Relaxed structures: F-43m ZnSe(110) on R-3m CuInO2(11-20)

3 cells of ZnSe(110) on 2 of CuInO2(11-20), with [1-1-2] along [2-201]; the film is strained by +2.5% and −4.5% in the plane and +0.1% along its normal. The learned potential PET-MAD placed the film on the substrate, for up to three pairs of terminations. DFT then relaxed up to 6 Å on each side of the interface, with the rest of the substrate held and the rest of the film rigid, and the same atoms of each slab alone.

The interface (28 Cu, 28 In, 56 O, 30 Se and 30 Zn atoms), relaxed in r2SCAN+rVV10:
172
Lattice="-3.8097 5.786 0 -7.6194 -5.786 0 0 0 56" pbc="T T F"
O -8.395 -1.834 7.26
O -2.68 -1.834 7.26
O -8.748 1.81 7.272
O -3.033 1.81 7.272
In -6.668 -2.906 7.357
Cu -8.572 -0.012 7.39
Cu -2.858 -0.012 7.39
In -4.763 2.88 7.357
In -7.619 2.888 8.787
In -1.905 2.888 8.787
O -7.659 -3.983 8.933
O -5.676 -1.816 8.927
O -5.754 1.803 8.933
O -3.771 3.97 8.927
Cu -5.717 -0.007 9.004
Cu -3.812 5.779 9.004
In -6.666 -2.895 10.54
O -8.573 -1.833 10.508
O -2.859 -1.833 10.508
Cu -8.567 -0.003 10.5
Cu -2.852 -0.003 10.5
O -8.569 1.829 10.511
O -2.855 1.829 10.511
In -4.761 2.891 10.54
O -7.619 -3.955 12.155
In -3.81 -2.893 12.155
O -5.715 -1.831 12.155
Cu -5.715 0 12.155
Cu 0 0 12.155
O -5.715 1.831 12.155
In -1.905 2.893 12.155
O -3.81 3.955 12.155
In -6.667 -2.893 13.805
O -8.572 -1.831 13.805
O -2.857 -1.831 13.805
Cu -8.572 0 13.805
Cu -2.857 0 13.805
O -8.572 1.831 13.805
O -2.857 1.831 13.805
In -4.762 2.893 13.805
O -7.619 -3.955 15.455
In -3.81 -2.893 15.455
O -5.715 -1.831 15.455
Cu -5.715 0 15.455
Cu 0 0 15.455
O -5.715 1.831 15.455
In -1.905 2.893 15.455
O -3.81 3.955 15.455
In -6.667 -2.893 17.104
O -8.572 -1.831 17.104
O -2.857 -1.831 17.104
Cu -8.572 0 17.104
Cu -2.857 0 17.104
O -8.572 1.831 17.104
O -2.857 1.831 17.104
In -4.762 2.893 17.104
O -7.619 -3.955 18.754
In -3.81 -2.893 18.754
O -5.715 -1.831 18.754
Cu -5.715 0 18.754
Cu 0 0 18.754
O -5.715 1.831 18.754
In -1.905 2.893 18.754
O -3.81 3.955 18.754
In -6.667 -2.893 20.404
O -8.572 -1.831 20.404
O -2.857 -1.831 20.404
Cu -8.572 0 20.404
Cu -2.857 0 20.404
O -8.572 1.831 20.404
O -2.857 1.831 20.404
In -4.762 2.893 20.404
O -7.619 -3.955 22.053
In -3.81 -2.893 22.053
O -5.715 -1.831 22.053
Cu -5.715 0 22.053
Cu 0 0 22.053
O -5.715 1.831 22.053
In -1.905 2.893 22.053
O -3.81 3.955 22.053
In -6.667 -2.893 23.703
O -8.572 -1.831 23.703
O -2.857 -1.831 23.703
Cu -8.572 0 23.703
Cu -2.857 0 23.703
O -8.572 1.831 23.703
O -2.857 1.831 23.703
In -4.762 2.893 23.703
O -5.729 1.791 25.226
O -7.605 -3.961 25.327
Cu -5.689 -0.036 25.343
In -1.887 2.854 25.341
O -5.716 -1.866 25.408
Cu -11.402 -0.012 25.414
In -7.615 2.845 25.356
O -3.794 3.937 25.377
Cu -2.921 -0.182 26.895
Cu -8.815 -0.109 26.922
O -8.69 1.715 26.928
O -2.909 1.66 26.85
In -4.75 2.803 26.965
In -6.691 -2.894 27.07
O -2.853 -2.003 27.073
O -8.667 -1.911 27.088
O -5.752 1.318 28.001
Cu -5.317 -0.454 28.109
Cu -11.3 -0.176 28.104
O -7.756 -4.13 28.343
In -7.479 2.258 28.597
In -2.007 2.475 28.591
O -3.726 3.772 28.728
O -5.09 -2.072 29.035
Se -2.539 0.426 30.446
Zn -4.303 4.721 30.462
Zn -4.638 -0.931 30.583
Se -10.072 0.517 30.576
Se -6.486 0.658 30.79
Zn -8.293 -0.723 31.369
Zn -2.607 1.713 32.534
Se -4.397 3.376 32.537
Zn -6.258 -3.983 32.604
Se -4.486 -2.314 32.617
Se -8.26 -2.606 32.735
Zn -6.369 2.013 32.763
Se -2.528 0.445 34.62
Se -10.14 0.454 34.644
Zn -4.418 4.729 34.589
Zn -8.257 -1.057 34.656
Zn -4.458 -1.004 34.658
Se -6.37 0.483 34.656
Zn -6.344 -3.926 36.632
Se -8.249 -2.434 36.632
Se -4.439 -2.434 36.632
Zn -6.344 1.86 36.632
Zn -2.535 1.86 36.632
Se -4.439 3.352 36.632
Zn -8.249 -1.033 38.629
Zn -4.44 -1.033 38.629
Se -10.154 0.459 38.629
Se -6.344 0.459 38.629
Se -2.534 0.459 38.629
Zn -4.44 4.753 38.629
Zn -6.344 -3.926 40.627
Se -8.249 -2.434 40.627
Se -4.439 -2.434 40.627
Zn -6.344 1.86 40.627
Zn -2.535 1.86 40.627
Se -4.439 3.352 40.627
Zn -8.249 -1.033 42.625
Zn -4.44 -1.033 42.625
Se -10.154 0.459 42.625
Se -6.344 0.459 42.625
Se -2.534 0.459 42.625
Zn -4.44 4.753 42.625
Zn -6.343 -3.914 44.591
Se -8.249 -2.413 44.641
Se -4.439 -2.413 44.641
Zn -6.344 1.872 44.591
Zn -2.534 1.872 44.591
Se -4.439 3.373 44.641
Se -10.155 0.45 46.584
Se -6.346 0.45 46.584
Se -2.536 0.45 46.584
Zn -8.249 -1.054 46.71
Zn -4.44 -1.054 46.71
Zn -4.44 4.731 46.71
Zn -6.35 -3.515 48.106
Zn -6.35 2.271 48.106
Zn -2.54 2.271 48.106
Se -8.254 -2.317 48.778
Se -4.444 -2.317 48.778
Se -4.444 3.469 48.778

The strained slab of F-43m ZnSe(110) alone (30 Se and 30 Zn atoms), relaxed in r2SCAN+rVV10:
60
Lattice="-3.8097 5.786 0 -7.6194 -5.786 0 0 0 32" pbc="T T F"
Se -10.169 0.587 6.85
Se -6.359 0.586 6.849
Se -2.55 0.586 6.849
Zn -8.266 -0.61 7.522
Zn -4.456 -0.611 7.521
Zn -4.455 5.176 7.522
Zn -6.357 -3.937 8.919
Zn -6.356 1.849 8.918
Zn -2.545 1.848 8.918
Se -8.262 -2.433 9.045
Se -4.453 -2.433 9.045
Se -4.452 3.352 9.045
Zn -8.259 -1.012 11.039
Zn -4.45 -1.012 11.039
Se -10.165 0.489 10.987
Se -6.356 0.489 10.986
Se -2.546 0.489 10.987
Zn -4.45 4.774 11.038
Zn -6.355 -3.921 13.005
Se -8.26 -2.428 13.005
Se -4.45 -2.428 13.005
Zn -6.355 1.865 13.005
Zn -2.546 1.865 13.005
Se -4.45 3.358 13.005
Zn -8.26 -1.028 15.002
Zn -4.45 -1.028 15.002
Se -10.165 0.465 15.002
Se -6.355 0.465 15.002
Se -2.545 0.465 15.002
Zn -4.45 4.758 15.002
Zn -6.355 -3.921 17
Se -8.26 -2.428 17
Se -4.45 -2.428 17
Zn -6.355 1.865 17
Zn -2.546 1.865 17
Se -4.45 3.358 17
Zn -8.26 -1.028 18.998
Zn -4.45 -1.028 18.998
Se -10.165 0.465 18.998
Se -6.355 0.465 18.998
Se -2.545 0.465 18.998
Zn -4.45 4.758 18.998
Zn -6.354 -3.909 20.963
Se -8.26 -2.408 21.014
Se -4.45 -2.408 21.014
Zn -6.354 1.877 20.963
Zn -2.545 1.877 20.963
Se -4.45 3.378 21.014
Se -10.166 0.455 22.957
Se -6.357 0.455 22.957
Se -2.547 0.455 22.957
Zn -8.26 -1.049 23.083
Zn -4.451 -1.049 23.083
Zn -4.451 4.737 23.083
Zn -6.361 -3.51 24.479
Zn -6.361 2.276 24.479
Zn -2.551 2.276 24.479
Se -8.264 -2.312 25.151
Se -4.455 -2.312 25.151
Se -4.455 3.474 25.151
